Relaxed surfaces of MnFe2O4 (Fd-3m)

Miller indices refer to the conventional cell with roughly a = 8.5 Å. A slab's termination, or an adsorbate's site, needn't be the most stable one. Unless it was free, the lattice is the bulk crystal's, which may come from another functional.

A (100) slab (24 Fe, 12 Mn and 48 O atoms, net moment 60 μB), relaxed in r2SCAN+U with the first 30 atoms held:
84
Lattice="6.0335 0 0 0 12.0671 0 0 0 27.0791" pbc="T T F"
Mn 3.017 1.508 11.406
Mn 3.017 7.542 11.406
O 0 3.153 12.377
O 0 5.898 12.377
O 0 9.186 12.377
O 0 11.931 12.377
Fe 1.508 4.525 12.473
Fe 4.525 4.525 12.473
Fe 1.508 10.559 12.473
Fe 4.525 10.559 12.473
O 3.017 3.153 12.569
O 3.017 5.898 12.569
O 3.017 9.186 12.569
O 3.017 11.931 12.569
Mn 0 1.508 13.54
Mn 0 7.542 13.54
O 1.644 4.525 14.51
O 4.389 4.525 14.51
O 1.644 10.559 14.51
O 4.389 10.559 14.51
Fe 3.017 0 14.606
Fe 3.017 3.017 14.606
Fe 3.017 6.034 14.606
Fe 3.017 9.05 14.606
O 1.644 1.508 14.702
O 4.389 1.508 14.702
O 1.644 7.542 14.702
O 4.389 7.542 14.702
Mn 0 4.525 15.673
Mn 0 10.559 15.673
Mn 0 10.558 7.607
O 3.017 0.21 8.122
O 3.017 8.84 8.122
O 0 0.23 8.197
O 3.017 2.827 8.153
O 3.017 6.223 8.152
O 0 8.82 8.197
Fe 1.583 1.576 8.333
Fe 4.45 1.576 8.333
O 0 2.768 8.338
O 0 6.281 8.338
Fe 1.583 7.474 8.333
Fe 4.45 7.474 8.333
Mn 3.017 4.525 9.138
Mn 3.017 10.559 9.154
O 1.367 1.485 10.298
O 4.667 1.485 10.298
Fe 0 3.069 10.283
Fe 0 5.981 10.283
O 1.367 7.565 10.298
O 4.667 7.565 10.298
Fe 0 0.018 10.384
O 1.396 4.525 10.425
O 4.637 4.525 10.425
Fe 0 9.032 10.384
O 1.357 10.558 10.379
O 4.677 10.558 10.379
O 3.017 0.2 16.682
Fe 1.528 1.544 16.727
Fe 4.506 1.544 16.727
O 3.017 2.927 16.665
O 3.017 6.124 16.665
Fe 1.528 7.507 16.727
Fe 4.506 7.507 16.727
O 3.017 8.85 16.682
O 0 0.142 16.765
O 0 2.884 16.821
O 0 6.167 16.821
O 0 8.908 16.765
Mn 3.017 4.525 17.99
Fe 0 9.132 18.702
Fe 0 11.986 18.701
O 1.351 1.393 18.784
O 4.682 1.393 18.784
Fe 0 3.066 18.779
Fe 0 5.985 18.779
O 1.351 7.657 18.784
O 4.682 7.657 18.784
Mn 3.017 9.052 18.783
Mn 3.017 12.065 18.783
O 1.28 4.525 18.949
O 4.754 4.525 18.949
O 1.408 10.559 19.015
O 4.625 10.559 19.015

A (100) slab (24 Fe, 12 Mn and 48 O atoms, net moment 60 μB), relaxed in r2SCAN+U:
84
Lattice="8.5327 0 0 0 8.5327 0 0 0 27.0791" pbc="T T F"
Mn 1.707 8.106 7.824
O 1.925 2.08 8.088
O 0.18 4.079 8.127
O 6.214 6.579 8.127
O 4.213 8.323 8.085
O 8.397 0.096 8.243
O 2.229 6.263 8.245
O 6.516 1.91 8.315
Fe 8.477 2.178 8.325
Fe 2.1 4.106 8.314
O 4.043 4.382 8.312
Fe 4.311 6.343 8.321
Fe 6.24 8.499 8.312
Mn 7.46 5.325 9.051
Mn 3.341 1.205 9.224
O 6.45 0.071 10.276
O 8.418 2.006 10.293
Fe 6.388 2.159 10.291
O 2.207 4.314 10.278
Fe 4.296 4.255 10.286
Fe 2.092 6.348 10.313
O 4.142 6.283 10.289
O 2.022 8.424 10.278
Fe 8.482 8.488 10.31
O 6.327 4.19 10.383
O 0.069 6.464 10.378
O 4.386 2.256 10.472
Mn 1.046 3.171 11.44
Mn 5.314 7.434 11.435
O 2.031 6.503 12.33
O 0.103 8.429 12.328
Fe 2.133 0.011 12.402
O 6.309 2.236 12.368
O 4.371 4.177 12.366
Fe 6.406 4.268 12.426
Fe 8.52 6.383 12.431
O 4.151 0.103 12.526
Fe 4.277 2.156 12.484
O 2.228 2.026 12.568
O 8.441 4.359 12.561
O 6.505 6.295 12.554
Mn 7.474 1.059 13.514
Mn 3.182 5.326 13.514
O 2.228 0.093 14.461
O 4.151 2.016 14.503
O 6.505 4.357 14.475
O 8.441 6.293 14.467
Fe 4.277 8.495 14.545
Fe 2.133 2.108 14.626
Fe 8.52 4.269 14.598
Fe 6.406 6.384 14.603
O 0.103 2.223 14.7
O 2.031 4.149 14.698
O 4.371 6.474 14.663
O 6.309 8.416 14.661
Mn 5.314 3.218 15.594
Mn 1.046 7.481 15.589
O 6.327 6.462 16.646
O 4.386 8.396 16.556
O 8.418 0.113 16.736
Fe 8.482 2.164 16.719
O 0.069 4.187 16.65
Fe 2.092 4.303 16.715
O 4.142 4.368 16.74
Fe 4.296 6.397 16.743
Fe 6.388 8.493 16.738
O 6.45 2.048 16.753
O 2.022 2.228 16.751
O 2.207 6.337 16.751
Mn 3.341 0.913 17.805
Mn 7.46 5.327 17.978
O 6.516 0.209 18.714
Fe 6.24 2.153 18.717
Fe 4.311 4.308 18.707
O 4.043 6.27 18.717
Fe 2.1 6.545 18.715
Fe 8.477 8.474 18.704
O 8.397 2.023 18.786
O 2.229 4.389 18.784
O 1.925 0.039 18.941
O 4.213 2.328 18.944
O 6.214 4.073 18.902
O 0.18 6.572 18.902
Mn 1.707 2.546 19.205

A (100) slab (12 Fe, 6 Mn and 24 O atoms, net moment 29 μB), relaxed in r2SCAN+U with the first 14 atoms held:
42
Lattice="6.0335 0 0 0 6.0335 0 0 0 26.1085" pbc="T T F"
Mn 4.525 3.017 11.406
O 0.136 0 12.377
O 2.881 0 12.377
Fe 1.508 1.508 12.473
Fe 1.508 4.525 12.473
O 0.136 3.017 12.569
O 2.881 3.017 12.569
Mn 4.525 0 13.54
O 1.508 1.644 14.51
O 1.508 4.389 14.51
Fe 0 3.017 14.606
Fe 3.017 3.017 14.606
O 4.525 1.644 14.702
O 4.525 4.389 14.702
Mn 1.395 0.844 7.708
O 0.124 2.488 7.912
O 3.256 2.929 8.076
O 3.129 0.094 8.222
Fe 4.446 4.45 8.214
Fe 4.553 1.526 8.318
O 5.832 5.843 8.267
Mn 1.563 3.145 9.21
O 1.503 1.368 10.346
O 4.547 1.359 10.271
O 4.499 4.671 10.312
Fe 3.022 6.024 10.344
O 1.511 4.677 10.434
Fe 6.012 5.981 10.363
Mn 1.509 0 15.638
O 3.163 0 16.725
O 5.888 0 16.725
O 3.117 3.017 16.66
O 5.933 3.017 16.661
Fe 4.525 1.542 16.769
Fe 4.525 4.493 16.768
Mn 1.508 3.017 17.954
Fe 0.019 0 18.694
Fe 2.998 0 18.694
O 4.525 1.259 18.729
O 4.525 4.774 18.728
O 1.508 1.264 18.806
O 1.508 4.769 18.806

A (311) slab (16 Fe, 8 Mn and 32 O atoms, net moment 40 μB), relaxed in r2SCAN+U with the first 22 atoms held:
56
Lattice="6.0335 0 0 -3.0168 10.0055 0 0 0 24.5708" pbc="T T F"
Fe 1.508 2.274 10.443
Fe 0 7.277 10.443
Fe 3.017 7.277 10.443
Mn 4.525 0.455 10.764
O -1.508 8.559 10.941
O 1.508 8.477 11.115
O 0.136 3.597 11.173
O 2.881 3.597 11.173
Fe 1.508 5.003 11.729
O 1.508 1.528 12.343
O 0.136 6.408 12.285
O 2.881 6.408 12.285
O 4.525 1.446 12.517
Mn -1.508 9.551 12.694
Fe 0 2.729 13.015
Fe 3.017 2.729 13.015
Fe 1.508 7.732 13.015
Mn -1.508 5.912 13.337
O 1.508 4.011 13.514
O 4.525 3.929 13.688
O 0.136 9.055 13.745
O 2.881 9.055 13.745
O 3.182 5.863 7.04
O 4.524 0.696 7.209
O 1.489 0.654 7.422
Mn 1.446 8.838 7.677
Fe 3.057 1.755 7.936
Fe -1.702 6.862 7.944
Fe -0.067 1.796 7.952
Mn 2.06 4.916 8.257
O 4.489 3.033 8.369
O -0.213 8.058 8.426
O 1.508 3.05 8.487
O 3.086 8.232 8.602
Fe -1.525 9.585 9.093
O 2.881 0.909 9.72
O 0.128 0.954 9.732
O -1.534 6.051 9.725
O 1.513 6.003 9.881
Mn 4.556 4.036 10.099
Fe 4.458 0.398 14.399
O -0.161 1.831 14.845
O 3.14 1.887 14.894
O 1.588 6.948 14.888
O -1.526 6.862 15.093
Mn 1.674 4.978 15.394
Fe 4.555 3.24 15.532
Fe 3.055 8.25 15.508
Mn 1.479 1.185 15.741
Fe 0.021 8.147 15.87
O 1.556 9.391 16.066
O -0.011 4.291 16.183
O -1.53 9.33 16.162
O 3.364 4.496 16.367
Fe -1.189 5.715 16.682
O -0.138 7.014 17.375

A (310) slab (32 Fe, 16 Mn and 64 O atoms, net moment 80 μB), relaxed in r2SCAN+U with the first 42 atoms held:
112
Lattice="8.5327 0 0 0 13.4914 0 0 0 24.5807" pbc="T T F"
O 8.437 6.01 10.452
O 4.362 12.756 10.452
Mn 5.333 2.698 10.574
Fe 6.4 6.071 10.574
Mn 7.466 9.444 10.574
Fe 6.4 12.817 10.574
O 4.362 6.132 10.695
O 8.437 12.878 10.695
Fe 0 1.349 11.248
O 2.037 1.471 11.187
Fe 4.266 8.095 11.248
O 2.229 8.216 11.187
O 6.496 1.228 11.309
O 6.304 7.973 11.309
O 0.096 3.312 11.801
O 4.17 10.058 11.801
Mn 3.2 0 11.923
Fe 2.133 3.373 11.923
Mn 1.067 6.746 11.923
Fe 2.133 10.119 11.923
O 4.17 3.434 12.044
O 0.096 10.179 12.044
O 6.304 5.518 12.537
O 6.496 12.264 12.537
Fe 4.266 5.397 12.597
Fe 0 12.142 12.597
O 2.229 5.275 12.658
O 2.037 12.021 12.658
O 8.437 0.614 13.15
O 4.362 7.36 13.15
Fe 6.4 0.675 13.272
Mn 7.466 4.047 13.272
Fe 6.4 7.42 13.272
Mn 5.333 10.793 13.272
O 4.362 0.735 13.393
O 8.437 7.481 13.393
Fe 4.266 2.698 13.946
O 2.229 2.82 13.886
Fe 0 9.444 13.946
O 2.037 9.565 13.886
O 6.304 2.577 14.007
O 6.496 9.323 14.007
O 6.154 2.918 7.127
O 6.645 9.664 7.127
O 2.468 2.681 7.265
O 1.798 9.427 7.265
Fe 4.241 3.034 7.4
Fe 0.025 9.779 7.4
O 4.501 4.856 7.848
O 8.298 11.602 7.848
Mn 7.231 1.549 7.994
Fe 6.424 4.686 7.972
O 8.364 4.847 8.026
Mn 5.569 8.294 7.994
Fe 6.375 11.432 7.972
O 4.435 11.592 8.026
O 2.308 0.118 8.608
Fe 0.082 6.687 8.648
O 6.53 6.674 8.592
O 1.959 6.863 8.608
Fe 4.185 13.433 8.648
O 6.269 13.42 8.592
Fe 2.135 2.006 9.004
Fe 2.131 8.752 9.004
O 4.244 1.945 9.086
O 0.022 8.691 9.086
Mn 3.165 5.446 9.158
Mn 1.102 12.192 9.158
O 0.078 2.078 9.322
O 4.188 8.823 9.322
Fe 0.079 4.037 9.822
Fe 4.188 10.783 9.822
O 6.512 4.163 9.897
O 6.287 10.909 9.897
O 2.059 3.939 9.991
O 2.207 10.684 9.991
Fe 2.105 4.696 14.526
Fe 2.161 11.442 14.526
O 4.156 4.635 14.606
O 0.111 11.381 14.606
Mn 1.022 1.39 14.663
O 0.062 4.852 14.715
Mn 3.244 8.135 14.663
O 4.204 11.598 14.715
O 6.28 0.18 15.325
O 6.519 6.925 15.325
Fe 4.262 0.049 15.384
O 2.084 6.623 15.375
Fe 0.005 6.794 15.384
O 2.182 13.369 15.375
O 4.402 1.972 15.94
Fe 6.468 2.118 15.883
O 8.397 8.718 15.94
Fe 6.331 8.864 15.883
O 8.362 2.146 16.089
Mn 5.363 5.532 16.098
O 4.437 8.891 16.089
Mn 7.436 12.278 16.098
O 1.902 3.969 16.506
Fe 8.4 4.065 16.506
O 2.364 10.715 16.506
Fe 4.399 10.811 16.506
O 6.447 3.907 16.674
O 6.352 10.653 16.674
Mn 3.77 3.442 17.038
Mn 0.496 10.188 17.038
Fe 2.156 5.821 17.135
Fe 2.11 12.567 17.135
O 0.256 5.912 17.232
O 4.01 12.657 17.232
O 3.913 5.395 17.538
O 0.354 12.141 17.538

A (110) slab (16 Fe, 8 Mn and 32 O atoms, net moment 40 μB), relaxed in r2SCAN+U:
56
Lattice="6.0335 0 0 0 8.5327 0 0 0 26.3471" pbc="T T F"
O 4.468 4.118 7.403
Fe 4.872 2.227 7.539
O 0.784 2.932 7.835
O 5.809 0.616 7.933
Fe 6.015 4.488 8.65
Mn 4.715 7.606 8.636
Mn 1.375 1.374 8.651
Fe 3.158 4.462 8.719
O 0.182 6.344 8.656
O 3.132 2.129 8.756
O 3.151 6.391 8.752
O 1.604 4.5 9.949
Fe 1.611 6.58 9.937
O 4.615 4.183 10.081
O 1.532 0.112 10.16
O 4.498 0.196 10.349
Fe 4.355 2.198 10.283
Fe 0.003 0.112 11.617
O 5.884 2.147 11.602
Mn 1.465 3.357 11.608
O 0.158 6.637 11.595
O 2.883 6.629 11.63
Fe 3.011 0.086 11.679
O 3.087 2.156 11.742
Mn 4.545 5.483 11.656
O 1.493 0.021 13.001
O 4.546 0.221 13.037
Fe 1.488 6.499 13.064
Fe 4.555 2.233 13.231
O 4.549 4.287 13.294
O 1.497 4.487 13.258
Mn 1.497 1.216 14.639
Fe 3.031 4.352 14.616
O 2.955 6.422 14.553
O 3.159 2.362 14.666
O 5.884 2.371 14.701
Fe 0.006 4.379 14.678
O 0.159 6.413 14.693
Mn 4.577 7.623 14.687
O 1.544 4.462 15.947
Fe 1.687 6.464 16.012
O 4.511 4.378 16.136
O 1.427 8.45 16.214
O 4.438 0.233 16.346
Fe 4.431 2.313 16.358
O 2.891 2.125 17.543
O 2.911 6.395 17.539
Fe 0.028 0.221 17.645
Fe 2.884 0.195 17.576
O 5.861 2.078 17.639
Mn 4.668 5.641 17.644
Mn 1.328 3.34 17.659
O 0.234 4.883 18.362
O 5.259 7.199 18.46
Fe 1.171 6.493 18.756
O 1.574 8.384 18.892
